Relaxed structures from a DFT study of Zn at the coincidence interface of Ru(0001) with N-terminated TiN(111)

They can include metastable forms and reference structures, such as a clean host or a free molecule. Learned potentials proposed many of the starting structures, and made any amorphous part.

A periodic cell (N52Ru95Ti39Zn), relaxed in r2SCAN with the first 42 atoms held:
187
Lattice="10.8172 0 0 -5.4086 9.368 0 0 0 21.232" pbc="T T T"
Ti 9.142 0.447 17.533
Ti 2.053 4.12 17.533
Ti -0.006 6.266 17.526
Ti 2.904 6.96 17.526
Ti -2.039 8.423 17.533
Ti 0.849 9.133 17.526
Ti 4.146 1.973 17.613
Ti 7.047 2.635 17.568
Ti -0.863 3.334 17.613
Ti 4.995 4.84 17.568
Ti -2.886 5.515 17.568
Ti 5.872 7.684 17.613
Ti 1.249 1.207 17.658
N 6.658 4.33 18.434
N 5.812 1.442 18.498
N 8.687 2.13 18.496
N 3.737 3.673 18.496
N -1.236 5.042 18.498
N 4.58 6.506 18.498
N -3.269 7.188 18.496
N 1.652 5.78 18.646
N -0.401 7.94 18.646
N 2.496 8.638 18.646
N 2.963 0.699 18.653
N 0.832 2.946 18.653
N 5.36 9.345 18.653
Ru 1.287 4.35 20.306
Ru -1.457 8.971 20.306
Ru 3.917 9.037 20.306
Ru 2.669 1.918 20.371
Ru 5.381 1.933 20.412
Ru 8.085 2.048 20.424
Ru -0.076 2.082 20.371
Ru 3.967 4.235 20.424
Ru 6.658 4.33 20.426
Ru -1.445 4.423 20.412
Ru 2.571 6.641 20.393
Ru 5.22 6.634 20.412
Ru -2.897 6.708 20.424
Ru -0.116 6.714 20.393
Ru -4.254 8.991 20.371
Ru 1.291 9.004 20.393
Ru -0.1 0.434 1.208
Ru 2.601 0.414 1.207
Ru 5.303 0.411 1.221
Ru 8.021 0.426 1.211
Ru 3.959 2.749 1.237
Ru -1.431 2.775 1.238
Ru 1.266 2.764 1.211
Ru -2.807 5.109 1.249
Ru -0.081 5.103 1.225
Ru 2.61 5.102 1.215
Ru 5.313 5.1 1.249
Ru -4.167 7.461 1.238
Ru -1.452 7.451 1.214
Ru 1.256 7.45 1.212
Ru 3.955 7.464 1.224
Ru 6.67 2.772 1.256
Ru 1.271 4.323 3.345
Ru -0.089 6.665 3.345
Ru 2.618 6.66 3.346
Ru -1.441 8.998 3.342
Ru 3.967 9.009 3.34
Ru -0.081 1.985 3.356
Ru 2.619 1.974 3.356
Ru 5.331 1.974 3.357
Ru 8.029 1.986 3.356
Ru -1.439 4.331 3.37
Ru 3.975 4.315 3.369
Ru 6.674 4.321 3.367
Ru -2.795 6.664 3.356
Ru 5.312 6.66 3.355
Ru -4.149 9.005 3.355
Ru 1.268 9.007 3.351
Ru -0.072 0.409 5.498
Ru 2.63 0.423 5.496
Ru 5.332 0.408 5.511
Ru 8.036 0.402 5.499
Ru -1.426 2.755 5.496
Ru 1.27 2.758 5.498
Ru 3.972 2.761 5.497
Ru 6.678 2.757 5.524
Ru -2.775 5.099 5.506
Ru -0.078 5.094 5.528
Ru 2.631 5.101 5.521
Ru 5.336 5.105 5.511
Ru -4.128 7.443 5.499
Ru -1.425 7.441 5.515
Ru 1.275 7.444 5.519
Ru 3.984 7.44 5.518
Ru -0.066 1.966 7.603
Ru 2.636 1.98 7.608
Ru 5.339 1.969 7.617
Ru 8.039 1.976 7.604
Ru 1.29 4.314 7.622
Ru 6.688 4.316 7.635
Ru -2.768 6.633 7.637
Ru -0.056 6.651 7.65
Ru 2.633 6.664 7.649
Ru -4.114 8.999 7.609
Ru -1.421 9.001 7.62
Ru 3.994 9.004 7.61
Ru -1.434 4.308 7.665
Ru 4.019 4.319 7.651
Ru 5.349 6.644 7.651
Ru 1.279 9.002 7.668
Ru 8.072 0.311 9.712
Ru -0.044 0.362 9.661
Ru 2.666 0.475 9.659
Ru -1.439 2.659 9.69
Ru 1.226 2.756 9.654
Ru 3.905 2.838 9.719
Ru -0.085 5.069 9.724
Ru 2.612 5.129 9.695
Ru -4.014 7.447 9.684
Ru 1.29 7.43 9.73
Ru 4.035 7.422 9.684
Ru -1.362 7.47 9.678
Ru 5.33 0.408 9.753
Zn 6.659 2.747 9.761
Ru -2.684 5.085 9.814
Ru 5.349 5.183 9.824
N 6.655 4.378 11.37
N 1.618 5.795 11.447
N 5.805 1.446 11.489
N 8.706 2.175 11.54
N -1.264 5.09 11.473
N 4.521 6.493 11.486
N -0.412 7.954 11.47
N 2.462 8.644 11.492
N 10.766 0.037 11.633
N 2.895 0.703 11.634
N 0.833 2.921 11.621
N 3.692 3.599 11.571
N -3.374 7.252 11.595
Ti 7.488 0.975 12.547
Ti -0.435 1.736 12.501
Ti 2.479 2.387 12.516
Ti 5.387 3.105 12.495
Ti 8.302 3.882 12.498
Ti 3.273 5.277 12.547
Ti 6.176 6.03 12.491
Ti -1.696 6.779 12.533
Ti 4.11 8.183 12.541
Ti -3.798 8.912 12.513
Ti 4.58 0.237 12.551
Ti 0.39 4.608 12.559
Ti 1.232 7.458 12.579
N 4.15 1.943 13.848
N 7.051 2.666 13.816
N -0.863 3.379 13.837
N 4.983 4.823 13.808
N -2.929 5.537 13.818
N -0.023 6.261 13.827
N 2.9 6.978 13.828
N 0.814 9.145 13.829
N 9.134 0.487 13.853
N 1.227 1.217 13.893
N 2.053 4.1 13.853
N 5.808 7.698 13.857
N -2.093 8.426 13.864
Ti 5.81 1.439 15.039
Ti 8.72 2.172 15.038
Ti 3.73 3.627 15.041
Ti 6.643 4.34 15.004
Ti -1.24 5.061 15.04
Ti 1.653 5.802 15.042
Ti 4.546 6.514 15.036
Ti -3.332 7.216 15.045
Ti -0.411 7.92 15.039
Ti 2.459 8.652 15.042
Ti 10.8 0.011 15.074
Ti 2.91 0.738 15.072
Ti 0.816 2.902 15.071
N 7.486 0.97 16.239
N 5.396 3.133 16.212
N 8.315 3.854 16.212
N 3.313 5.293 16.24
N 6.231 6.021 16.213
N -1.671 6.743 16.24
N 4.571 0.252 16.255
N -0.414 1.693 16.284
N 2.481 2.402 16.285
N 0.408 4.576 16.257
N 1.241 7.457 16.266
N 4.15 8.178 16.256
N -3.758 8.91 16.284

A periodic cell (N52Ru95Ti39Zn), relaxed in r2SCAN with the first 42 atoms held:
187
Lattice="10.8172 0 0 -5.4086 9.368 0 0 0 21.232" pbc="T T T"
Ti 9.142 0.447 17.533
Ti 2.053 4.12 17.533
Ti -0.006 6.266 17.526
Ti 2.904 6.96 17.526
Ti -2.039 8.423 17.533
Ti 0.849 9.133 17.526
Ti 4.146 1.973 17.613
Ti 7.047 2.635 17.568
Ti -0.863 3.334 17.613
Ti 4.995 4.84 17.568
Ti -2.886 5.515 17.568
Ti 5.872 7.684 17.613
Ti 1.249 1.207 17.658
N 6.658 4.33 18.434
N 5.812 1.442 18.498
N 8.687 2.13 18.496
N 3.737 3.673 18.496
N -1.236 5.042 18.498
N 4.58 6.506 18.498
N -3.269 7.188 18.496
N 1.652 5.78 18.646
N -0.401 7.94 18.646
N 2.496 8.638 18.646
N 2.963 0.699 18.653
N 0.832 2.946 18.653
N 5.36 9.345 18.653
Ru 1.287 4.35 20.306
Ru -1.457 8.971 20.306
Ru 3.917 9.037 20.306
Ru 2.669 1.918 20.371
Ru 5.381 1.933 20.412
Ru 8.085 2.048 20.424
Ru -0.076 2.082 20.371
Ru 3.967 4.235 20.424
Ru 6.658 4.33 20.426
Ru -1.445 4.423 20.412
Ru 2.571 6.641 20.393
Ru 5.22 6.634 20.412
Ru -2.897 6.708 20.424
Ru -0.116 6.714 20.393
Ru -4.254 8.991 20.371
Ru 1.291 9.004 20.393
Ru -0.102 0.443 1.208
Ru 2.6 0.425 1.208
Ru 5.3 0.421 1.222
Ru 8.019 0.435 1.211
Ru -1.434 2.782 1.25
Ru 1.264 2.775 1.207
Ru 3.956 2.759 1.241
Ru 6.668 2.782 1.25
Ru -0.081 5.113 1.221
Ru 2.606 5.113 1.215
Ru -4.169 7.469 1.242
Ru -1.456 7.462 1.211
Ru 1.255 7.459 1.21
Ru 3.954 7.477 1.226
Ru -2.81 5.118 1.251
Ru 5.314 5.111 1.254
Ru -0.092 6.687 3.341
Ru 2.614 6.683 3.346
Ru -1.445 9.021 3.34
Ru 1.263 9.028 3.34
Ru -0.087 2.008 3.362
Ru 2.616 1.996 3.356
Ru 5.325 1.995 3.356
Ru 8.024 2.006 3.359
Ru 1.266 4.346 3.355
Ru 3.969 4.34 3.36
Ru 6.673 4.344 3.376
Ru -1.441 4.354 3.364
Ru -2.801 6.684 3.355
Ru 5.308 6.681 3.363
Ru -4.154 9.027 3.356
Ru 3.96 9.036 3.354
Ru -0.081 0.437 5.495
Ru 8.028 0.448 5.509
Ru 2.623 0.454 5.497
Ru 5.323 0.455 5.516
Ru -1.438 2.789 5.519
Ru 1.269 2.795 5.494
Ru 3.968 2.796 5.495
Ru 6.666 2.8 5.502
Ru -2.787 5.131 5.511
Ru -0.078 5.136 5.518
Ru 2.619 5.135 5.522
Ru 5.337 5.14 5.518
Ru -4.134 7.477 5.5
Ru -1.433 7.476 5.511
Ru 1.269 7.477 5.509
Ru 3.978 7.486 5.528
Ru -0.082 2.014 7.595
Ru 2.627 2.019 7.6
Ru 8.004 2.035 7.619
Ru -1.437 4.356 7.647
Ru 1.273 4.354 7.635
Ru 4.006 4.374 7.633
Ru -2.778 6.672 7.638
Ru -0.066 6.7 7.642
Ru 2.633 6.714 7.642
Ru -4.121 9.042 7.6
Ru -1.435 9.043 7.612
Ru 1.274 9.044 7.641
Ru 3.976 9.068 7.64
Ru 5.335 2.036 7.652
Ru 6.7 4.355 7.689
Ru 5.336 6.698 7.653
Ru -0.018 0.377 9.668
Ru 8.003 0.395 9.729
Ru 2.653 0.505 9.659
Ru 5.327 0.508 9.685
Zn -1.44 2.731 9.737
Ru 1.238 2.79 9.67
Ru 3.91 2.888 9.674
Ru 2.598 5.175 9.682
Ru -4.022 7.499 9.68
Ru -1.358 7.514 9.685
Ru 1.29 7.5 9.685
Ru 4.01 7.483 9.71
Ru 6.57 2.781 9.847
Ru -2.705 5.146 9.84
Ru -0.032 5.173 9.752
Ru 5.33 5.235 9.8
N 6.638 4.335 11.286
N -1.267 5.009 11.443
N 1.612 5.754 11.448
N 5.837 1.417 11.487
N 4.53 6.46 11.477
N -0.415 7.912 11.495
N 2.485 8.605 11.472
N 2.899 0.68 11.634
N 8.743 2.118 11.559
N 0.83 2.886 11.623
N 3.719 3.561 11.587
N -3.381 7.225 11.585
N 5.363 9.364 11.628
Ti 4.576 0.203 12.537
Ti 7.514 0.93 12.54
Ti -0.414 1.682 12.523
Ti 2.49 2.369 12.508
Ti 5.394 3.065 12.525
Ti 8.329 3.83 12.525
Ti 3.278 5.245 12.534
Ti 6.182 5.991 12.509
Ti -1.702 6.734 12.502
Ti -3.792 8.878 12.513
Ti 0.395 4.566 12.559
Ti 1.228 7.428 12.568
Ti 4.123 8.137 12.561
N 4.155 1.922 13.847
N 7.055 2.638 13.808
N -0.859 3.354 13.845
N 4.985 4.797 13.811
N -2.928 5.503 13.801
N -0.023 6.233 13.821
N 2.898 6.948 13.825
N 5.816 7.667 13.85
N 0.822 9.123 13.826
N 9.141 0.458 13.856
N 1.234 1.191 13.897
N 2.056 4.076 13.853
N -2.082 8.4 13.851
Ti 5.816 1.418 15.037
Ti 8.716 2.151 15.037
Ti 3.734 3.612 15.04
Ti 6.647 4.319 15.012
Ti -1.244 5.046 15.035
Ti 1.658 5.782 15.04
Ti 4.551 6.489 15.037
Ti -3.328 7.19 15.031
Ti -0.406 7.9 15.036
Ti 2.463 8.626 15.041
Ti 2.909 0.724 15.071
Ti 0.808 2.882 15.074
Ti 5.397 9.353 15.079
N 7.488 0.952 16.241
N 5.397 3.117 16.212
N 8.316 3.839 16.212
N 3.314 5.282 16.242
N 6.235 6.007 16.212
N -1.669 6.73 16.239
N 4.572 0.237 16.251
N -0.409 1.678 16.287
N 2.482 2.389 16.284
N 0.408 4.565 16.255
N 1.241 7.444 16.264
N 4.153 8.163 16.257
N -3.753 8.897 16.282

A periodic cell (N52Ru95Ti39Zn), relaxed in r2SCAN with the first 42 atoms held:
187
Lattice="10.8172 0 0 -5.4086 9.368 0 0 0 21.232" pbc="T T T"
Ti 9.142 0.447 17.533
Ti 2.053 4.12 17.533
Ti -0.006 6.266 17.526
Ti 2.904 6.96 17.526
Ti -2.039 8.423 17.533
Ti 0.849 9.133 17.526
Ti 4.146 1.973 17.613
Ti 7.047 2.635 17.568
Ti -0.863 3.334 17.613
Ti 4.995 4.84 17.568
Ti -2.886 5.515 17.568
Ti 5.872 7.684 17.613
Ti 1.249 1.207 17.658
N 6.658 4.33 18.434
N 5.812 1.442 18.498
N 8.687 2.13 18.496
N 3.737 3.673 18.496
N -1.236 5.042 18.498
N 4.58 6.506 18.498
N -3.269 7.188 18.496
N 1.652 5.78 18.646
N -0.401 7.94 18.646
N 2.496 8.638 18.646
N 2.963 0.699 18.653
N 0.832 2.946 18.653
N 5.36 9.345 18.653
Ru 1.287 4.35 20.306
Ru -1.457 8.971 20.306
Ru 3.917 9.037 20.306
Ru 2.669 1.918 20.371
Ru 5.381 1.933 20.412
Ru 8.085 2.048 20.424
Ru -0.076 2.082 20.371
Ru 3.967 4.235 20.424
Ru 6.658 4.33 20.426
Ru -1.445 4.423 20.412
Ru 2.571 6.641 20.393
Ru 5.22 6.634 20.412
Ru -2.897 6.708 20.424
Ru -0.116 6.714 20.393
Ru -4.254 8.991 20.371
Ru 1.291 9.004 20.393
Ru -0.108 0.436 1.212
Ru 2.595 0.419 1.212
Ru 5.293 0.413 1.221
Ru 8.014 0.43 1.21
Ru -1.439 2.776 1.241
Ru 1.258 2.769 1.212
Ru 3.95 2.751 1.24
Ru 6.661 2.775 1.25
Ru -2.814 5.112 1.249
Ru -0.086 5.108 1.22
Ru 2.6 5.105 1.21
Ru 5.307 5.105 1.249
Ru -4.175 7.465 1.241
Ru -1.461 7.457 1.209
Ru 1.248 7.453 1.218
Ru 3.947 7.471 1.221
Ru -0.107 6.672 3.347
Ru 2.601 6.669 3.346
Ru 1.251 9.015 3.346
Ru -0.1 1.992 3.36
Ru 2.603 1.981 3.361
Ru 5.314 1.982 3.357
Ru 8.011 1.992 3.353
Ru -1.455 4.341 3.358
Ru 1.256 4.333 3.357
Ru 3.957 4.325 3.353
Ru 6.658 4.33 3.36
Ru -2.814 6.67 3.353
Ru 5.295 6.666 3.357
Ru -4.167 9.014 3.36
Ru -1.457 9.005 3.356
Ru 3.946 9.019 3.356
Ru -0.105 0.422 5.504
Ru 2.603 0.43 5.505
Ru 5.296 0.433 5.517
Ru 8.005 0.427 5.511
Ru -1.457 2.763 5.498
Ru 1.242 2.771 5.504
Ru 3.946 2.771 5.497
Ru 6.647 2.775 5.506
Ru -2.81 5.102 5.506
Ru -0.106 5.103 5.518
Ru 2.601 5.114 5.511
Ru 5.312 5.116 5.506
Ru -4.158 7.457 5.498
Ru -1.456 7.45 5.511
Ru 1.247 7.453 5.534
Ru 3.959 7.458 5.517
Ru -0.106 1.981 7.609
Ru 2.595 1.992 7.609
Ru 7.985 2.003 7.63
Ru -1.47 4.322 7.649
Ru 1.258 4.331 7.621
Ru 3.977 4.34 7.63
Ru -2.812 6.644 7.63
Ru -0.089 6.673 7.633
Ru 2.591 6.685 7.632
Ru 5.316 6.663 7.649
Ru -4.156 9.015 7.609
Ru -1.461 9.002 7.622
Ru 1.239 8.999 7.633
Ru 3.945 9.022 7.622
Ru 5.304 2.001 7.651
Ru 6.656 4.329 7.68
Ru -0.078 0.378 9.662
Ru 8.002 0.392 9.712
Ru 2.626 0.474 9.661
Ru 5.267 0.491 9.715
Ru -1.497 2.666 9.68
Ru 1.192 2.77 9.662
Ru 3.884 2.853 9.68
Ru -0.147 5.046 9.712
Ru 2.573 5.132 9.71
Ru 4.026 7.449 9.712
Ru -4.056 7.468 9.681
Ru -1.429 7.465 9.711
Ru 6.586 2.72 9.792
Ru -2.735 5.072 9.788
Ru 5.297 5.195 9.79
Zn 1.245 7.45 9.834
N 6.659 4.329 11.296
N 5.858 1.429 11.48
N -1.244 5.09 11.482
N 1.646 5.797 11.481
N 4.546 6.475 11.481
N -0.382 7.943 11.478
N 2.487 8.624 11.48
N 10.789 0.023 11.632
N 2.916 0.694 11.631
N 8.773 2.16 11.572
N 0.861 2.908 11.633
N 3.721 3.587 11.572
N -3.333 7.247 11.57
Ti 4.601 0.228 12.546
Ti 7.529 0.959 12.539
Ti -0.394 1.718 12.516
Ti 2.514 2.377 12.513
Ti 5.419 3.098 12.487
Ti 8.349 3.875 12.487
Ti 0.426 4.601 12.544
Ti 3.303 5.264 12.538
Ti 6.212 6.024 12.485
Ti -1.67 6.772 12.54
Ti 4.133 8.166 12.543
Ti -3.777 8.898 12.514
Ti 1.251 7.455 12.618
N 4.17 1.939 13.844
N 7.069 2.658 13.805
N -0.843 3.373 13.845
N 5.004 4.813 13.805
N -2.914 5.523 13.805
N -0.007 6.249 13.831
N 2.922 6.968 13.832
N 5.83 7.681 13.843
N 0.834 9.145 13.832
N 9.156 0.477 13.856
N 1.25 1.208 13.9
N 2.073 4.094 13.856
N -2.071 8.421 13.856
Ti 5.823 1.429 15.035
Ti 8.731 2.167 15.04
Ti 3.747 3.618 15.04
Ti 6.659 4.331 15
Ti -1.229 5.058 15.034
Ti 1.67 5.798 15.047
Ti 4.563 6.505 15.034
Ti -3.321 7.207 15.04
Ti -0.396 7.917 15.048
Ti 2.474 8.646 15.047
Ti -0.001 -0.001 15.073
Ti 2.921 0.73 15.073
Ti 0.828 2.896 15.073
N 7.495 0.966 16.241
N 5.407 3.129 16.211
N 8.324 3.848 16.211
N 3.325 5.288 16.24
N 6.244 6.015 16.211
N -1.663 6.739 16.241
N 4.579 0.249 16.256
N -0.403 1.688 16.284
N 2.491 2.399 16.284
N 0.416 4.571 16.256
N 1.25 7.453 16.269
N 4.163 8.172 16.256
N -3.748 8.905 16.285

A periodic cell (N52Ru95Ti39Zn), relaxed in r2SCAN with the first 42 atoms held:
187
Lattice="10.8172 0 0 -5.4086 9.368 0 0 0 21.232" pbc="T T T"
Ti 9.142 0.447 17.533
Ti 2.053 4.12 17.533
Ti -0.006 6.266 17.526
Ti 2.904 6.96 17.526
Ti -2.039 8.423 17.533
Ti 0.849 9.133 17.526
Ti 4.146 1.973 17.613
Ti 7.047 2.635 17.568
Ti -0.863 3.334 17.613
Ti 4.995 4.84 17.568
Ti -2.886 5.515 17.568
Ti 5.872 7.684 17.613
Ti 1.249 1.207 17.658
N 6.658 4.33 18.434
N 5.812 1.442 18.498
N 8.687 2.13 18.496
N 3.737 3.673 18.496
N -1.236 5.042 18.498
N 4.58 6.506 18.498
N -3.269 7.188 18.496
N 1.652 5.78 18.646
N -0.401 7.94 18.646
N 2.496 8.638 18.646
N 2.963 0.699 18.653
N 0.832 2.946 18.653
N 5.36 9.345 18.653
Ru 1.287 4.35 20.306
Ru -1.457 8.971 20.306
Ru 3.917 9.037 20.306
Ru 2.669 1.918 20.371
Ru 5.381 1.933 20.412
Ru 8.085 2.048 20.424
Ru -0.076 2.082 20.371
Ru 3.967 4.235 20.424
Ru 6.658 4.33 20.426
Ru -1.445 4.423 20.412
Ru 2.571 6.641 20.393
Ru 5.22 6.634 20.412
Ru -2.897 6.708 20.424
Ru -0.116 6.714 20.393
Ru -4.254 8.991 20.371
Ru 1.291 9.004 20.393
Ru -0.108 0.441 1.208
Ru 2.595 0.422 1.211
Ru 5.295 0.418 1.222
Ru 8.013 0.433 1.222
Ru -1.439 2.777 1.239
Ru 1.258 2.769 1.212
Ru 3.953 2.753 1.242
Ru 6.662 2.776 1.249
Ru -2.814 5.114 1.248
Ru -0.086 5.109 1.224
Ru 2.602 5.109 1.215
Ru -4.174 7.466 1.238
Ru -1.46 7.457 1.21
Ru 1.249 7.454 1.209
Ru 3.947 7.469 1.221
Ru 5.306 5.106 1.25
Ru 1.256 4.335 3.35
Ru -0.104 6.676 3.342
Ru -1.456 9.01 3.341
Ru 1.252 9.02 3.345
Ru 3.95 9.024 3.347
Ru -0.1 1.996 3.371
Ru 2.605 1.987 3.36
Ru 5.318 1.985 3.371
Ru 8.013 1.995 3.359
Ru -1.453 4.344 3.358
Ru 3.957 4.33 3.358
Ru 6.658 4.333 3.362
Ru -2.811 6.673 3.35
Ru 2.602 6.676 3.358
Ru 5.298 6.669 3.355
Ru -4.165 9.018 3.354
Ru -0.098 0.431 5.494
Ru 2.604 0.441 5.493
Ru 5.302 0.438 5.52
Ru 8.006 0.432 5.535
Ru -1.456 2.773 5.501
Ru 1.241 2.775 5.505
Ru 3.95 2.78 5.502
Ru 6.65 2.783 5.511
Ru -2.806 5.11 5.506
Ru -0.102 5.116 5.522
Ru 2.6 5.13 5.52
Ru 5.313 5.123 5.507
Ru -4.152 7.46 5.496
Ru -1.448 7.459 5.508
Ru 1.25 7.458 5.513
Ru 3.957 7.456 5.51
Ru -0.11 1.985 7.614
Ru 2.598 2.004 7.605
Ru 7.984 1.995 7.639
Ru -1.461 4.338 7.647
Ru 1.258 4.335 7.619
Ru 3.972 4.356 7.63
Ru -2.8 6.653 7.628
Ru 5.317 6.678 7.64
Ru -4.14 9.019 7.596
Ru -1.463 9.018 7.606
Ru 1.246 9.019 7.633
Ru 3.957 9.022 7.602
Ru 5.308 2.012 7.657
Ru 6.661 4.338 7.675
Ru -0.079 6.681 7.658
Ru 2.597 6.715 7.672
Ru 2.636 0.488 9.646
Ru -0.034 0.378 9.656
Ru 5.269 0.489 9.709
Ru -1.472 2.695 9.711
Ru 1.19 2.772 9.658
Ru 3.877 2.878 9.686
Ru -0.13 5.088 9.704
Ru 2.559 5.158 9.687
Ru 4.027 7.421 9.726
Ru -4.044 7.467 9.684
Ru -1.404 7.493 9.672
Zn 8.031 0.399 9.759
Ru 6.548 2.787 9.835
Ru -2.744 5.069 9.778
Ru 5.316 5.205 9.752
Ru 1.228 7.456 9.845
N 6.65 4.336 11.331
N 5.872 1.412 11.477
N -1.237 5.09 11.478
N 1.656 5.792 11.473
N 4.529 6.467 11.495
N -0.379 7.932 11.453
N 2.482 8.607 11.461
N 10.771 0.016 11.619
N 2.922 0.686 11.626
N 8.745 2.148 11.565
N 0.856 2.907 11.627
N 3.729 3.575 11.588
N -3.354 7.241 11.581
Ti 4.603 0.227 12.549
Ti -0.405 1.709 12.501
Ti 2.506 2.371 12.508
Ti 5.42 3.08 12.486
Ti 8.353 3.877 12.476
Ti 0.425 4.599 12.548
Ti 3.3 5.256 12.547
Ti 6.199 6.014 12.491
Ti -1.676 6.769 12.529
Ti -3.782 8.9 12.504
Ti 7.523 0.947 12.587
Ti 1.25 7.446 12.603
Ti 4.129 8.159 12.551
N 4.17 1.93 13.844
N 7.068 2.65 13.808
N -0.845 3.369 13.841
N 5 4.807 13.814
N -2.915 5.519 13.803
N -0.007 6.246 13.832
N 2.914 6.962 13.838
N 5.822 7.679 13.843
N 0.833 9.13 13.832
N 9.158 0.472 13.857
N 1.246 1.204 13.89
N 2.069 4.088 13.858
N -2.074 8.416 13.851
Ti 5.821 1.421 15.045
Ti 8.73 2.162 15.041
Ti 3.745 3.611 15.038
Ti 6.659 4.319 14.995
Ti -1.232 5.057 15.034
Ti 1.667 5.789 15.048
Ti 4.563 6.501 15.044
Ti -3.322 7.205 15.036
Ti -0.396 7.916 15.04
Ti 2.473 8.642 15.048
Ti 2.917 0.722 15.07
Ti 0.825 2.89 15.07
Ti 5.4 9.366 15.069
N 7.495 0.962 16.243
N 5.406 3.124 16.212
N 8.325 3.847 16.211
N 3.323 5.284 16.24
N 6.242 6.014 16.209
N -1.665 6.736 16.238
N 4.577 0.244 16.257
N -0.403 1.686 16.286
N 2.489 2.395 16.284
N 0.415 4.57 16.255
N 1.247 7.45 16.268
N 4.161 8.168 16.258
N -3.749 8.903 16.284
